Relaxed structures from a DFT study of these cases, among others:
- the reaction In* + F* + HBr(g) → InBr* + HF(g) at a top In atom (originally bonded to 6 F) on InF3(01-12)
- the reaction InBr* + 2 F* → In vacancy + InF2Br(g) at a top In atom (originally bonded to 6 F) on InF3(01-12)
- the reaction In* + 3 F* → In vacancy + InF3(g) at a top In atom (originally bonded to 6 F) on InF3(01-12)
- the reaction In* + 3 F* + HBr(g) → In vacancy + InF2Br(g) + HF(g) at a top In atom (originally bonded to 6 F) on InF3(01-12)
- the vacancy left by removing a top In atom (originally bonded to 6 F) and 3 F on InF3(01-12)
- the etch reaction InF3(s) + HBr(g) → InF2Br(g) + HF(g) of bulk InF3 (R-3c)
- gaseous InF2Br
- the reaction In* + F* + SiBr4(g) → InBr* + SiFBr3(g) at a top In atom (originally bonded to 6 F) on InF3(01-12)

They can include metastable forms and reference structures, such as a clean host or a free molecule. Learned potentials proposed many of the starting structures, and made any amorphous part.

A slab (BrF71In24), relaxed in r2SCAN+rVV10 with the first 24 atoms held:
96
Lattice="11.4597 0 0 5.7299 10.2496 0 0 0 30" pbc="T T F"
F 4.925 1.24 6.003
F 10.655 1.24 6.003
F 7.801 6.435 6
F 13.531 6.436 6
F 10.554 8.828 6.565
F 16.284 8.828 6.565
F 7.689 9.105 6.56
F 13.419 9.105 6.56
F 5.389 3.709 6.727
F 11.118 3.709 6.727
F 2.524 3.971 6.723
F 8.254 3.971 6.723
In 0.406 0.037 7.272
In 6.136 0.037 7.272
F 1.966 1.437 7.312
F 7.696 1.437 7.312
In 3.796 2.465 7.317
In 9.526 2.465 7.317
In 6.662 5.218 7.319
In 12.392 5.218 7.319
F 4.825 6.239 7.313
F 10.555 6.239 7.314
In 9 7.645 7.278
In 14.73 7.645 7.277
F 4.724 0.991 8.481
F 10.464 0.999 8.484
F 7.561 6.716 8.464
F 13.286 6.721 8.461
F 9.624 8.369 9.13
F 15.356 8.373 9.125
F 6.769 9.589 9.133
F 12.492 9.578 9.123
F 3.717 3.344 9.195
F 9.447 3.334 9.202
F 6.614 4.304 9.185
F 12.349 4.304 9.187
F 5.839 6.774 10.519
F 11.574 6.762 10.522
F 2.998 0.874 10.608
F 8.741 0.865 10.618
F 8.785 5.921 10.63
F 14.517 5.909 10.612
F 5.962 1.764 10.69
F 11.682 1.755 10.739
In 4.095 2.562 11.094
In 9.817 2.563 11.113
In 6.934 5.11 11.089
In 12.674 5.101 11.098
In 9.802 7.652 11.095
In 15.514 7.651 11.091
In 6.942 10.23 11.12
In 12.666 10.236 11.099
F 7.961 8.482 11.544
F 13.651 8.459 11.483
F 5.09 4.303 11.578
F 10.822 4.306 11.58
F 16.601 9.342 11.582
F 10.86 9.362 11.593
F 2.319 3.447 11.68
F 8.042 3.459 11.668
F 4.281 1.801 13.033
F 7.222 5.905 12.997
F 12.99 5.892 13.01
F 4.405 6.868 12.998
F 10.182 6.915 13.014
F 1.379 0.608 13.112
F 7.117 0.65 13.068
F 9.955 1.855 13.084
F 6.351 3.461 13.717
F 12.047 3.464 13.734
F 14.889 9.223 13.713
F 9.145 9.221 13.906
F 3.411 4.046 14.759
F 12.01 8.688 14.811
In 4.879 2.551 14.875
In 10.579 2.587 14.931
F 9.057 4.012 14.908
In 7.192 4.991 14.863
In 12.987 4.95 14.864
In 4.324 7.73 14.885
In 10.152 7.704 14.933
F 6.151 8.752 14.884
In 13.472 10.176 14.913
In 7.668 10.195 15.002
F 8.453 6.526 15.396
F 11.369 6.147 15.479
F 5.6 6.222 15.484
F 14.2 6.494 15.504
F 6.11 1.032 15.607
F 8.985 1.431 15.631
F 3.2 1.534 15.551
F 11.794 1.074 15.676
F 6.076 3.742 16.174
F 11.867 3.727 16.199
F 14.682 8.984 16.195
Br 9.066 9.024 16.98

A slab (BrF71In24), relaxed in r2SCAN+rVV10 with the first 24 atoms held:
96
Lattice="11.4597 0 0 5.7299 10.2496 0 0 0 30" pbc="T T F"
F 4.925 1.24 6.003
F 10.655 1.24 6.003
F 7.801 6.435 6
F 13.531 6.436 6
F 10.554 8.828 6.565
F 16.284 8.828 6.565
F 7.689 9.105 6.56
F 13.419 9.105 6.56
F 5.389 3.709 6.727
F 11.118 3.709 6.727
F 2.524 3.971 6.723
F 8.254 3.971 6.723
In 0.406 0.037 7.272
In 6.136 0.037 7.272
F 1.966 1.437 7.312
F 7.696 1.437 7.312
In 3.796 2.465 7.317
In 9.526 2.465 7.317
In 6.662 5.218 7.319
In 12.392 5.218 7.319
F 4.825 6.239 7.313
F 10.555 6.239 7.314
In 9 7.645 7.278
In 14.73 7.645 7.277
F 4.721 0.987 8.481
F 10.457 0.993 8.481
F 7.558 6.721 8.463
F 13.29 6.716 8.463
F 9.632 8.373 9.122
F 15.358 8.377 9.121
F 6.771 9.61 9.139
F 12.506 9.576 9.116
F 3.711 3.332 9.201
F 9.453 3.32 9.214
F 6.621 4.303 9.186
F 12.343 4.294 9.183
F 11.563 6.743 10.502
F 5.835 6.758 10.509
F 3.01 0.858 10.648
F 8.752 0.858 10.64
F 8.793 5.895 10.611
F 14.517 5.901 10.607
F 11.681 1.748 10.747
F 5.959 1.755 10.691
In 4.097 2.561 11.104
In 9.82 2.56 11.133
In 6.94 5.106 11.095
In 12.673 5.095 11.088
In 9.791 7.64 11.078
In 15.517 7.645 11.078
In 6.942 10.228 11.14
In 12.67 10.228 11.09
F 7.929 8.446 11.484
F 13.652 8.447 11.477
F 5.094 4.303 11.574
F 10.842 4.285 11.621
F 10.875 9.333 11.568
F 16.601 9.334 11.586
F 2.317 3.445 11.683
F 8.042 3.451 11.684
F 7.244 5.917 13.001
F 12.972 5.871 13.008
F 10.168 6.843 12.973
F 4.395 6.85 12.98
F 1.373 0.628 13.142
F 7.098 0.649 13.057
F 4.28 1.84 13.056
F 9.985 1.863 13.115
F 6.335 3.504 13.732
F 9.18 9.191 13.699
F 14.893 9.242 13.693
F 12.09 3.406 13.81
F 6.257 8.649 14.632
In 4.368 7.756 14.845
F 11.963 8.722 14.803
In 4.901 2.559 14.91
F 3.365 3.991 14.9
F 9.09 4.072 14.867
In 7.206 5.02 14.876
In 12.976 4.981 14.881
In 10.122 7.714 14.853
In 7.789 10.089 14.947
In 13.458 10.171 14.897
In 10.558 2.604 14.979
F 14.22 6.531 15.442
F 8.463 6.55 15.449
F 5.601 6.235 15.504
F 11.377 6.227 15.471
F 6.125 1.037 15.628
F 3.329 1.386 15.576
F 8.856 1.518 15.58
F 6.116 3.758 16.192
F 11.805 3.847 16.228
F 9.081 8.95 16.202
F 14.718 9.007 16.163
Br 11.734 0.815 16.553
